Relaxed structures from a DFT study of Bi on Ge's site at the intrinsic stacking fault on (111) in Ge (Fd-3m)

They can include metastable forms, forms that only their symmetry keeps from distorting, and reference structures, such as a clean host or a free molecule. Many lattices were held, and may come from another functional. Learned potentials proposed many of the starting structures, and made any amorphous part.

A periodic cell with the fault and a point defect at one site (1 Bi and 191 Ge atoms), relaxed in r2SCAN:
192
Lattice="12.0491 -6.9566 0 0 13.9131 0 0 0 26.2725" pbc="T T T"
Ge 6.019 -3.475 2.43
Ge 10.041 -3.477 2.434
Ge 0 0 2.438
Ge 4.017 0 2.435
Ge 8.033 0 2.437
Ge 2.009 3.479 2.435
Ge 6.03 3.481 2.43
Ge 10.041 3.478 2.434
Ge 0 6.95 2.429
Ge 4.017 6.956 2.437
Ge 8.032 6.957 2.434
Ge 2.009 10.434 2.434
Ge 8.027 -4.634 3.24
Ge 4.022 2.322 3.24
Ge 0 9.268 3.239
Ge 2.009 -1.161 3.251
Ge 6.024 -1.159 3.253
Ge 10.041 -1.16 3.252
Ge 0 2.32 3.251
Ge 8.034 2.319 3.252
Ge 2.009 5.796 3.252
Ge 6.025 5.797 3.252
Ge 10.04 5.796 3.251
Ge 4.016 9.275 3.253
Ge 8.019 -4.63 5.694
Ge 2.011 -1.162 5.71
Ge 6.024 -1.158 5.712
Ge 10.04 -1.16 5.712
Ge 0 2.323 5.71
Ge 4.03 2.326 5.694
Ge 8.034 2.318 5.712
Ge 2.01 5.796 5.712
Ge 6.025 5.798 5.712
Ge 10.038 5.796 5.71
Ge 0 9.259 5.694
Ge 4.015 9.274 5.712
Ge 10.026 -5.788 6.5
Ge 4.018 -2.32 6.53
Ge 8.031 -2.318 6.529
Ge 2.023 1.168 6.499
Ge 6.026 1.16 6.529
Ge 10.041 1.158 6.528
Ge 0 4.64 6.529
Ge 4.018 4.638 6.529
Ge 8.031 4.636 6.529
Ge 2.008 8.114 6.528
Ge 6.023 8.116 6.529
Ge 0 11.576 6.499
Ge 10.001 -5.773 8.952
Ge 4.02 -2.322 8.989
Ge 8.027 -2.316 8.987
Ge 2.048 1.183 8.951
Ge 6.028 1.161 8.988
Ge 10.04 1.153 8.987
Ge 0.001 4.643 8.988
Ge 4.022 4.64 8.987
Ge 8.028 4.635 8.987
Ge 2.009 8.11 8.987
Ge 6.021 8.119 8.987
Ge -0.001 11.548 8.952
Ge 0 0 9.572
Ge 6.025 -3.479 9.818
Ge 10.04 -3.467 9.809
Ge 4.024 -0.004 9.81
Ge 8.032 0 9.813
Ge 2.01 3.488 9.809
Ge 6.024 3.477 9.817
Ge 10.033 3.472 9.808
Ge 0 6.959 9.817
Ge 4.017 6.956 9.813
Ge 8.024 6.953 9.809
Ge 2.015 10.428 9.809
Ge 6.021 -3.477 12.294
Ge 10.02 -3.421 12.285
Bi 0 0 12.288
Ge 4.075 -0.01 12.286
Ge 8.033 0 12.288
Ge 10.003 3.431 12.284
Ge 2.03 3.534 12.285
Ge 6.029 3.478 12.293
Ge 7.975 6.947 12.285
Ge 0.001 6.954 12.293
Ge 4.017 6.956 12.288
Ge 2.046 10.388 12.285
Ge 4.018 -2.321 13.135
Ge 8.01 -2.299 13.127
Ge 10.035 1.129 13.127
Ge 6.053 1.168 13.127
Ge 0.001 4.641 13.134
Ge 8.031 4.637 13.134
Ge 4.041 4.657 13.127
Ge 2.015 8.086 13.127
Ge 5.997 8.125 13.127
Ge 9.843 -5.681 13.198
Ge 2.207 1.274 13.197
Ge 0 11.365 13.198
Ge 4.016 -2.319 15.611
Ge 8.028 -2.317 15.602
Ge 6.03 1.161 15.602
Ge 10.041 1.153 15.602
Ge 0.001 4.637 15.61
Ge 4.022 4.64 15.602
Ge 8.034 4.637 15.61
Ge 2.01 8.11 15.602
Ge 6.021 8.118 15.602
Ge 10.015 -5.782 15.653
Ge 2.035 1.175 15.653
Ge 0 11.563 15.653
Ge 6.025 -3.479 16.427
Ge 10.037 -3.46 16.442
Ge 0 0 16.401
Ge 4.035 -0.006 16.443
Ge 8.033 -0.001 16.427
Ge 2.014 3.497 16.443
Ge 6.025 3.477 16.427
Ge 10.027 3.464 16.442
Ge 0.001 6.957 16.426
Ge 4.017 6.956 16.427
Ge 8.015 6.951 16.443
Ge 2.022 10.421 16.443
Ge 6.025 -3.479 18.885
Ge 10.04 -3.472 18.896
Ge 0.001 0 18.869
Ge 4.025 -0.003 18.897
Ge 8.034 -0.001 18.884
Ge 2.011 3.485 18.896
Ge 6.026 3.478 18.885
Ge 10.036 3.473 18.896
Ge 0.001 6.956 18.885
Ge 4.017 6.956 18.884
Ge 8.026 6.954 18.896
Ge 2.015 10.429 18.896
Ge 8.032 -4.637 19.703
Ge 2.009 -1.16 19.696
Ge 6.031 -1.163 19.708
Ge 10.042 -1.154 19.707
Ge 0.001 2.318 19.696
Ge 4.019 2.319 19.704
Ge 8.029 2.315 19.707
Ge 2.009 5.803 19.707
Ge 6.02 5.794 19.707
Ge 10.042 5.797 19.695
Ge 0.001 9.273 19.703
Ge 4.022 9.271 19.707
Ge 8.033 -4.638 22.162
Ge 2.007 -1.159 22.156
Ge 6.027 -1.161 22.164
Ge 10.041 -1.158 22.163
Ge 0.001 2.315 22.155
Ge 4.018 2.319 22.162
Ge 8.032 2.317 22.163
Ge 2.009 5.799 22.164
Ge 6.023 5.796 22.164
Ge 10.044 5.798 22.155
Ge 0.001 9.274 22.162
Ge 4.019 9.273 22.164
Ge 10.042 -5.798 22.975
Ge 4.016 -2.319 22.972
Ge 8.035 -2.32 22.979
Ge 2.009 1.159 22.976
Ge 6.025 1.158 22.979
Ge 10.042 1.16 22.978
Ge 0.001 4.635 22.971
Ge 4.016 4.637 22.979
Ge 8.036 4.638 22.971
Ge 2.009 8.116 22.979
Ge 6.027 8.115 22.979
Ge 0.001 11.594 22.975
Ge 10.042 -5.798 25.434
Ge 4.015 -2.318 25.43
Ge 8.034 -2.319 25.436
Ge 2.008 1.159 25.434
Ge 6.025 1.159 25.436
Ge 10.041 1.159 25.436
Ge 0 4.635 25.429
Ge 4.016 4.637 25.436
Ge 8.035 4.639 25.429
Ge 2.009 8.116 25.436
Ge 6.025 8.115 25.436
Ge 0.001 11.594 25.434
Ge 6.022 -3.477 26.246
Ge 10.042 -3.479 26.249
Ge 4.016 -0.001 26.25
Ge 2.008 3.478 26.249
Ge 6.028 3.48 26.245
Ge 10.041 3.479 26.249
Ge 0 6.953 26.245
Ge 8.034 6.955 26.249
Ge 2.009 10.435 26.249
Ge 0 -0.001 26.251
Ge 8.033 0 26.251
Ge 4.017 6.956 26.251

A periodic cell with the fault and a point defect at one site (1 Bi and 191 Ge atoms), relaxed in r2SCAN:
192
Lattice="12.0491 -6.9566 0 0 13.9131 0 0 0 26.2725" pbc="T T T"
Ge 6.017 -3.473 2.424
Ge 10.041 -3.477 2.431
Ge 0.001 0 2.434
Ge 4.019 0 2.431
Ge 8.034 0 2.433
Ge 2.01 3.48 2.431
Ge 6.034 3.483 2.424
Ge 10.041 3.477 2.43
Ge 0.001 6.947 2.424
Ge 4.018 6.957 2.434
Ge 8.032 6.957 2.431
Ge 2.01 10.434 2.43
Ge 8.024 -4.632 3.23
Ge 2.01 -1.16 3.248
Ge 6.025 -1.158 3.249
Ge 10.041 -1.16 3.249
Ge 0.001 2.32 3.248
Ge 4.027 2.324 3.23
Ge 8.035 2.319 3.249
Ge 2.01 5.796 3.249
Ge 6.026 5.798 3.249
Ge 10.041 5.797 3.248
Ge 0.001 9.265 3.23
Ge 4.016 9.276 3.249
Ge 8.011 -4.625 5.684
Ge 2.02 -1.166 5.709
Ge 6.027 -1.157 5.708
Ge 10.038 -1.159 5.708
Ge 0 2.333 5.709
Ge 4.038 2.331 5.683
Ge 8.034 2.316 5.708
Ge 2.012 5.798 5.708
Ge 6.023 5.799 5.709
Ge 10.03 5.791 5.709
Ge 0.001 9.25 5.683
Ge 4.016 9.272 5.708
Ge 10.021 -5.785 6.478
Ge 4.025 -2.324 6.528
Ge 8.031 -2.317 6.53
Ge 2.029 1.171 6.478
Ge 6.027 1.159 6.53
Ge 10.04 1.157 6.53
Ge 0 4.648 6.529
Ge 4.018 4.64 6.53
Ge 8.025 4.633 6.529
Ge 2.01 8.114 6.53
Ge 6.022 8.116 6.53
Ge 0.001 11.571 6.478
Ge 9.846 -5.684 8.918
Ge 2.203 1.272 8.918
Ge 0 11.369 8.918
Ge 4.019 -2.321 8.985
Ge 8.008 -2.299 8.989
Ge 10.035 1.129 8.989
Ge 6.053 1.17 8.989
Ge 0 4.641 8.986
Ge 8.03 4.636 8.986
Ge 4.04 4.657 8.989
Ge 2.013 8.085 8.989
Ge 5.996 8.126 8.989
Ge 6.021 -3.477 9.825
Ge 10.019 -3.423 9.83
Bi -0.001 0 9.822
Ge 4.074 -0.009 9.83
Ge 8.032 0 9.823
Ge 10.004 3.432 9.83
Ge 2.03 3.534 9.83
Ge 6.027 3.48 9.825
Ge 7.974 6.948 9.831
Ge 0 6.954 9.825
Ge 4.017 6.956 9.824
Ge 2.045 10.388 9.83
Ge 6.026 -3.48 12.3
Ge 10.039 -3.468 12.306
Ge 4.024 -0.004 12.305
Ge 8.032 0 12.298
Ge 2.009 3.488 12.305
Ge 6.023 3.477 12.3
Ge 10.033 3.472 12.305
Ge -0.001 6.959 12.3
Ge 4.016 6.956 12.299
Ge 8.024 6.953 12.306
Ge 2.015 10.428 12.305
Ge 0 0 12.531
Ge 4.02 -2.322 13.13
Ge 8.028 -2.315 13.13
Ge 6.028 1.16 13.129
Ge 10.039 1.154 13.129
Ge 0 4.643 13.131
Ge 4.02 4.64 13.129
Ge 8.028 4.635 13.131
Ge 2.009 8.11 13.13
Ge 6.019 8.117 13.13
Ge 10.001 -5.774 13.162
Ge 2.047 1.182 13.163
Ge -0.001 11.548 13.162
Ge 10.026 -5.789 15.633
Ge 4.015 -2.319 15.606
Ge 8.03 -2.317 15.605
Ge 2.022 1.167 15.633
Ge 6.027 1.16 15.605
Ge 10.04 1.156 15.604
Ge -0.001 4.637 15.607
Ge 4.019 4.639 15.605
Ge 8.033 4.638 15.607
Ge 2.008 8.112 15.605
Ge 6.022 8.117 15.605
Ge 0 11.577 15.633
Ge 6.024 -3.479 16.425
Ge 10.038 -3.468 16.435
Ge 0 0 16.419
Ge 4.026 -0.004 16.434
Ge 8.032 0 16.425
Ge 2.01 3.488 16.434
Ge 6.025 3.478 16.425
Ge 10.033 3.471 16.434
Ge 0 6.956 16.425
Ge 4.016 6.956 16.425
Ge 8.023 6.954 16.435
Ge 2.015 10.427 16.434
Ge 6.025 -3.478 18.883
Ge 10.04 -3.475 18.889
Ge 0 0 18.878
Ge 4.021 -0.002 18.888
Ge 8.033 0 18.882
Ge 2.009 3.482 18.889
Ge 6.025 3.478 18.883
Ge 10.038 3.475 18.889
Ge 0 6.956 18.883
Ge 4.017 6.956 18.883
Ge 8.029 6.955 18.889
Ge 2.012 10.432 18.889
Ge 8.032 -4.638 19.7
Ge 2.008 -1.16 19.696
Ge 6.028 -1.161 19.702
Ge 10.041 -1.157 19.702
Ge 0 2.318 19.696
Ge 4.017 2.319 19.699
Ge 8.031 2.317 19.702
Ge 2.009 5.8 19.702
Ge 6.022 5.795 19.702
Ge 10.041 5.797 19.696
Ge 0 9.274 19.699
Ge 4.019 9.273 19.702
Ge 8.034 -4.638 22.158
Ge 2.008 -1.159 22.154
Ge 6.027 -1.16 22.159
Ge 10.042 -1.158 22.159
Ge 0.001 2.317 22.154
Ge 4.017 2.319 22.158
Ge 8.032 2.318 22.159
Ge 2.009 5.799 22.159
Ge 6.024 5.796 22.159
Ge 10.043 5.798 22.154
Ge 0.001 9.275 22.158
Ge 4.019 9.274 22.159
Ge 10.043 -5.798 22.972
Ge 4.016 -2.318 22.969
Ge 8.035 -2.319 22.975
Ge 2.009 1.159 22.972
Ge 6.024 1.158 22.974
Ge 10.042 1.16 22.974
Ge 0.001 4.636 22.969
Ge 4.016 4.637 22.974
Ge 8.035 4.638 22.969
Ge 2.009 8.117 22.974
Ge 6.026 8.115 22.975
Ge 0.001 11.595 22.972
Ge 10.042 -5.797 25.431
Ge 4.016 -2.318 25.425
Ge 8.035 -2.319 25.432
Ge 2.009 1.16 25.43
Ge 6.026 1.159 25.432
Ge 10.042 1.16 25.432
Ge 0.001 4.636 25.426
Ge 4.017 4.638 25.432
Ge 8.036 4.639 25.426
Ge 2.01 8.117 25.432
Ge 6.026 8.115 25.433
Ge 0.001 11.595 25.43
Ge 6.023 -3.476 26.241
Ge 10.044 -3.479 26.245
Ge 0.001 0 26.247
Ge 4.017 -0.001 26.245
Ge 8.034 0 26.247
Ge 2.008 3.478 26.245
Ge 6.029 3.48 26.24
Ge 10.042 3.48 26.245
Ge 0.001 6.953 26.24
Ge 4.017 6.957 26.248
Ge 8.035 6.956 26.245
Ge 2.01 10.437 26.245

A periodic cell with the fault and a point defect at one site (1 Bi and 191 Ge atoms), relaxed in r2SCAN:
192
Lattice="12.0491 -6.9566 0 0 13.9131 0 0 0 26.2725" pbc="T T T"
Ge 10.026 -3.47 2.413
Ge 4.019 -0.002 2.431
Ge 8.032 0.002 2.432
Ge 12.047 -0.001 2.432
Ge 2.007 3.482 2.43
Ge 6.037 3.486 2.414
Ge 10.041 3.477 2.432
Ge 4.017 6.955 2.432
Ge 8.032 6.958 2.432
Ge 12.045 6.954 2.43
Ge 2.008 10.418 2.414
Ge 6.023 10.434 2.432
Ge 8.031 -4.637 3.248
Ge 12.032 -4.629 3.219
Ge 6.026 -1.161 3.249
Ge 10.039 -1.159 3.248
Ge 4.031 2.328 3.219
Ge 8.033 2.32 3.249
Ge 2.007 5.8 3.249
Ge 6.025 5.797 3.249
Ge 10.038 5.795 3.249
Ge -0.001 9.274 3.248
Ge 4.016 9.274 3.249
Ge 2.007 12.734 3.219
Ge 8.029 -4.637 5.709
Ge 12.007 -4.614 5.673
Ge 6.032 -1.165 5.709
Ge 10.038 -1.157 5.709
Ge 4.057 2.343 5.672
Ge 8.035 2.32 5.709
Ge 2.008 5.807 5.708
Ge 6.027 5.799 5.709
Ge 10.032 5.792 5.708
Ge -0.001 9.272 5.709
Ge 4.017 9.271 5.709
Ge 2.008 12.705 5.673
Ge 2.008 1.159 6.291
Ge 4.028 -2.323 6.529
Ge 8.038 -2.322 6.537
Ge 6.032 1.15 6.529
Ge 10.04 1.16 6.532
Ge 0.002 4.649 6.528
Ge 4.012 4.649 6.529
Ge 8.027 4.635 6.537
Ge 12.037 4.634 6.528
Ge 2.008 8.122 6.537
Ge 6.025 8.115 6.532
Ge 10.032 8.108 6.528
Ge 8.034 -2.319 8.996
Ge 12.011 -2.275 8.988
Bi 2.009 1.16 8.991
Ge 6.082 1.172 8.989
Ge 10.041 1.16 8.99
Ge 8.032 4.638 8.996
Ge 12.032 4.582 8.988
Ge 4.056 4.681 8.989
Ge 2.009 8.117 8.996
Ge 6.025 8.116 8.991
Ge 9.984 8.129 8.988
Ge 4.035 11.539 8.989
Ge 10.036 -3.475 9.835
Ge 8.061 -0.008 9.827
Ge 12.043 0.028 9.827
Ge 6.03 3.481 9.836
Ge 10.021 3.46 9.827
Ge 8.006 6.949 9.827
Ge 4.024 6.985 9.827
Ge 2.009 10.429 9.836
Ge 6.046 10.415 9.827
Ge 4.211 -0.112 9.9
Ge 2.009 3.703 9.901
Ge 11.856 6.845 9.9
Ge 6.029 -3.482 12.303
Ge 10.04 -3.476 12.31
Ge 8.038 -0.001 12.303
Ge 6.026 3.479 12.311
Ge 10.038 3.476 12.303
Ge -0.001 6.963 12.303
Ge 4.018 6.961 12.303
Ge 8.029 6.955 12.303
Ge 2.009 10.434 12.311
Ge 4.044 -0.015 12.354
Ge 2.009 3.51 12.355
Ge 12.023 6.942 12.354
Ge 8.032 -2.317 13.13
Ge 12.034 -2.305 13.146
Ge 2.009 1.16 13.104
Ge 6.044 1.167 13.147
Ge 10.041 1.161 13.13
Ge 8.035 4.639 13.13
Ge 12.047 4.619 13.146
Ge 4.032 4.65 13.147
Ge 2.009 8.115 13.13
Ge 6.025 8.116 13.13
Ge 10.023 8.124 13.145
Ge 4.021 11.575 13.146
Ge 10.035 -5.793 15.616
Ge 8.033 -2.318 15.606
Ge 12.044 -2.314 15.617
Ge 2.009 1.16 15.589
Ge 6.033 1.164 15.618
Ge 10.042 1.16 15.604
Ge 4.024 4.642 15.618
Ge 8.035 4.639 15.606
Ge 2.009 8.116 15.606
Ge 6.025 8.116 15.604
Ge 0.001 11.587 15.617
Ge 4.018 11.587 15.617
Ge 6.029 -3.481 16.428
Ge 10.038 -3.475 16.432
Ge 0.001 0.001 16.417
Ge 4.018 0 16.417
Ge 8.038 -0.001 16.428
Ge 2.009 3.479 16.417
Ge 6.03 3.481 16.433
Ge 10.039 3.476 16.428
Ge 0 6.962 16.428
Ge 4.018 6.961 16.428
Ge 8.03 6.956 16.428
Ge 2.009 10.431 16.432
Ge 6.027 -3.479 18.883
Ge 10.041 -3.477 18.887
Ge 0.003 0.001 18.875
Ge 4.015 0.002 18.876
Ge 8.036 0 18.884
Ge 2.009 3.476 18.876
Ge 6.027 3.48 18.888
Ge 10.04 3.477 18.883
Ge 0.001 6.959 18.883
Ge 4.018 6.959 18.884
Ge 8.032 6.956 18.883
Ge 2.009 10.434 18.887
Ge 8.034 -4.638 19.7
Ge 2.009 -1.158 19.696
Ge 6.024 -1.158 19.692
Ge 10.043 -1.158 19.7
Ge 0.002 2.319 19.696
Ge 4.017 2.319 19.697
Ge 8.034 2.318 19.7
Ge 2.009 5.796 19.692
Ge 6.025 5.799 19.7
Ge 10.043 5.798 19.692
Ge 0 9.276 19.7
Ge 4.018 9.277 19.7
Ge 6.022 -1.158 22.15
Ge 2.008 5.795 22.15
Ge 10.043 5.798 22.149
Ge 8.032 -4.638 22.157
Ge 2.008 -1.158 22.155
Ge 10.041 -1.159 22.157
Ge 0.001 2.318 22.154
Ge 4.015 2.318 22.155
Ge 8.033 2.318 22.157
Ge 6.024 5.798 22.157
Ge 0 9.275 22.157
Ge 4.017 9.275 22.157
Ge 10.042 -5.798 22.969
Ge 4.017 -2.318 22.97
Ge 8.03 -2.317 22.966
Ge 2.008 1.159 22.974
Ge 6.024 1.159 22.97
Ge 10.041 1.159 22.973
Ge 0.001 4.637 22.969
Ge 4.016 4.638 22.97
Ge 8.036 4.64 22.966
Ge 2.009 8.112 22.966
Ge 6.025 8.116 22.974
Ge 0 11.595 22.97
Ge 10.039 -5.797 25.427
Ge 4.016 -2.32 25.428
Ge 8.027 -2.316 25.422
Ge 2.007 1.159 25.433
Ge 6.024 1.159 25.428
Ge 10.04 1.159 25.431
Ge -0.001 4.638 25.427
Ge 4.016 4.638 25.428
Ge 8.037 4.64 25.423
Ge 2.008 8.11 25.422
Ge 6.024 8.116 25.431
Ge -0.001 11.593 25.427
Ge 6.023 -3.478 26.245
Ge 10.034 -3.475 26.232
Ge 4.017 -0.001 26.245
Ge 8.032 0 26.245
Ge 2.007 3.48 26.244
Ge 6.03 3.482 26.232
Ge 10.041 3.478 26.245
Ge -0.001 6.956 26.245
Ge 4.016 6.956 26.246
Ge 8.032 6.957 26.245
Ge 12.046 6.955 26.244
Ge 2.008 10.427 26.232

A periodic cell with the fault and a point defect at one site (1 Bi and 191 Ge atoms), relaxed in r2SCAN:
192
Lattice="12.0491 -6.9566 0 0 13.9131 0 0 0 26.2725" pbc="T T T"
Ge 6.026 -3.479 2.435
Ge 10.003 -3.434 2.431
Bi 0 0 2.437
Ge 4.073 0.011 2.432
Ge 8.033 0.001 2.434
Ge 10.022 3.424 2.431
Ge 2.046 3.522 2.43
Ge 6.024 3.479 2.435
Ge -0.001 6.958 2.436
Ge 4.016 6.957 2.434
Ge 7.976 6.968 2.43
Ge 2.027 10.38 2.432
Ge 8.028 -4.635 3.273
Ge 2.2 -1.271 3.342
Ge 6.052 -1.168 3.267
Ge 10.035 -1.131 3.268
Ge 4.022 2.322 3.273
Ge 8.011 2.301 3.268
Ge 0 2.542 3.342
Ge 9.848 5.687 3.343
Ge 2.013 5.826 3.268
Ge 5.997 5.788 3.268
Ge 0 9.27 3.274
Ge 4.038 9.257 3.267
Ge 8.025 -4.633 5.731
Ge 6.026 -1.158 5.728
Ge 10.039 -1.157 5.729
Ge 4.025 2.325 5.731
Ge 8.031 2.317 5.729
Ge 2.009 5.8 5.729
Ge 6.022 5.798 5.728
Ge -0.001 9.266 5.732
Ge 4.017 9.274 5.728
Ge 2.028 -1.171 5.782
Ge 0 2.343 5.783
Ge 10.021 5.786 5.783
Ge 10.029 -5.79 6.552
Ge 4.038 -2.331 6.576
Ge 8.033 -2.315 6.551
Ge 2.02 1.166 6.551
Ge 6.027 1.158 6.551
Ge 10.037 1.159 6.551
Ge 4.016 4.642 6.551
Ge 8.01 4.626 6.575
Ge 0 4.664 6.575
Ge 2.011 8.116 6.551
Ge 6.022 8.115 6.551
Ge 0 11.581 6.552
Ge 10.041 -5.796 9.011
Ge 4.026 -2.324 9.027
Ge 8.034 -2.318 9.008
Ge 2.009 1.161 9.01
Ge 6.024 1.16 9.009
Ge 10.04 1.16 9.009
Ge 0 4.649 9.027
Ge 4.016 4.639 9.009
Ge 8.024 4.633 9.027
Ge 2.009 8.117 9.009
Ge 6.025 8.116 9.008
Ge 0 11.593 9.011
Ge 6.033 -3.482 9.836
Ge 10.04 -3.476 9.828
Ge 0.001 0 9.825
Ge 4.018 0 9.828
Ge 8.032 0.001 9.827
Ge 2.009 3.481 9.829
Ge 6.017 3.475 9.836
Ge 10.04 3.477 9.829
Ge 0 6.966 9.836
Ge 4.017 6.958 9.827
Ge 8.031 6.957 9.828
Ge 2.01 10.434 9.829
Ge 6.028 -3.479 12.307
Ge 10.04 -3.478 12.302
Ge 0.001 0.001 12.3
Ge 4.017 0.002 12.301
Ge 8.033 0.001 12.301
Ge 2.009 3.479 12.302
Ge 6.022 3.478 12.307
Ge 10.042 3.479 12.302
Ge 0 6.961 12.307
Ge 4.017 6.958 12.301
Ge 8.033 6.959 12.302
Ge 2.008 10.435 12.302
Ge 10.042 -5.796 13.122
Ge 4.016 -2.318 13.118
Ge 8.035 -2.316 13.123
Ge 2.008 1.16 13.122
Ge 6.025 1.159 13.124
Ge 10.039 1.161 13.124
Ge 0 4.638 13.119
Ge 4.015 4.64 13.124
Ge 8.033 4.639 13.118
Ge 2.01 8.118 13.124
Ge 6.025 8.116 13.123
Ge 0 11.596 13.122
Ge 10.042 -5.796 15.596
Ge 4.015 -2.317 15.591
Ge 8.034 -2.316 15.596
Ge 2.008 1.161 15.596
Ge 6.025 1.16 15.597
Ge 10.04 1.161 15.597
Ge 0 4.638 15.591
Ge 4.016 4.64 15.597
Ge 8.034 4.64 15.591
Ge 2.009 8.118 15.597
Ge 6.024 8.117 15.596
Ge 0 11.596 15.596
Ge 6.022 -3.475 16.408
Ge 10.042 -3.477 16.412
Ge 0 0.001 16.415
Ge 4.016 0.001 16.412
Ge 8.033 0.001 16.415
Ge 2.008 3.48 16.412
Ge 6.027 3.481 16.408
Ge 10.04 3.48 16.412
Ge 0 6.955 16.409
Ge 4.017 6.958 16.415
Ge 8.033 6.957 16.412
Ge 2.009 10.437 16.412
Ge 6.02 -3.474 18.862
Ge 10.041 -3.476 18.868
Ge 0 0.001 18.872
Ge 4.017 0.001 18.868
Ge 8.033 0.002 18.871
Ge 2.008 3.48 18.868
Ge 6.029 3.482 18.863
Ge 10.041 3.479 18.868
Ge 0 6.953 18.863
Ge 4.016 6.958 18.871
Ge 8.032 6.958 18.868
Ge 2.009 10.436 18.868
Ge 8.027 -4.633 19.672
Ge 2.01 -1.159 19.684
Ge 6.025 -1.158 19.685
Ge 10.041 -1.158 19.685
Ge 0 2.322 19.684
Ge 4.022 2.323 19.673
Ge 8.033 2.32 19.686
Ge 2.008 5.798 19.686
Ge 6.025 5.799 19.685
Ge 10.04 5.798 19.684
Ge 0 9.27 19.674
Ge 4.016 9.277 19.685
Ge 8.019 -4.629 22.126
Ge 2.011 -1.16 22.143
Ge 6.025 -1.157 22.144
Ge 10.039 -1.158 22.144
Ge 0 2.323 22.143
Ge 4.03 2.327 22.127
Ge 8.034 2.319 22.145
Ge 2.009 5.798 22.145
Ge 6.024 5.799 22.144
Ge 10.038 5.796 22.143
Ge 0 9.261 22.128
Ge 4.015 9.275 22.144
Ge 10.024 -5.787 22.932
Ge 2.024 1.169 22.933
Ge 0 11.577 22.933
Ge 4.019 -2.319 22.961
Ge 8.032 -2.317 22.962
Ge 6.026 1.161 22.962
Ge 10.041 1.159 22.962
Ge 0 4.641 22.961
Ge 4.017 4.639 22.962
Ge 8.03 4.638 22.961
Ge 2.009 8.116 22.963
Ge 6.024 8.117 22.962
Ge 10 -5.773 25.386
Ge 4.024 -2.323 25.42
Ge 8.03 -2.316 25.422
Ge 2.049 1.184 25.387
Ge 6.027 1.161 25.423
Ge 10.04 1.157 25.423
Ge 0 4.647 25.42
Ge 4.018 4.641 25.422
Ge 8.025 4.634 25.42
Ge 2.008 8.114 25.423
Ge 6.021 8.117 25.422
Ge 0 11.548 25.387
Ge 0 0 26.009
Ge 6.03 -3.481 26.248
Ge 10.044 -3.467 26.242
Ge 4.024 -0.009 26.242
Ge 8.032 0.001 26.246
Ge 2.004 3.49 26.241
Ge 6.019 3.477 26.248
Ge 10.029 3.476 26.242
Ge 8.025 6.949 26.241
Ge -0.001 6.962 26.249
Ge 4.016 6.957 26.246
Ge 2.02 10.433 26.242
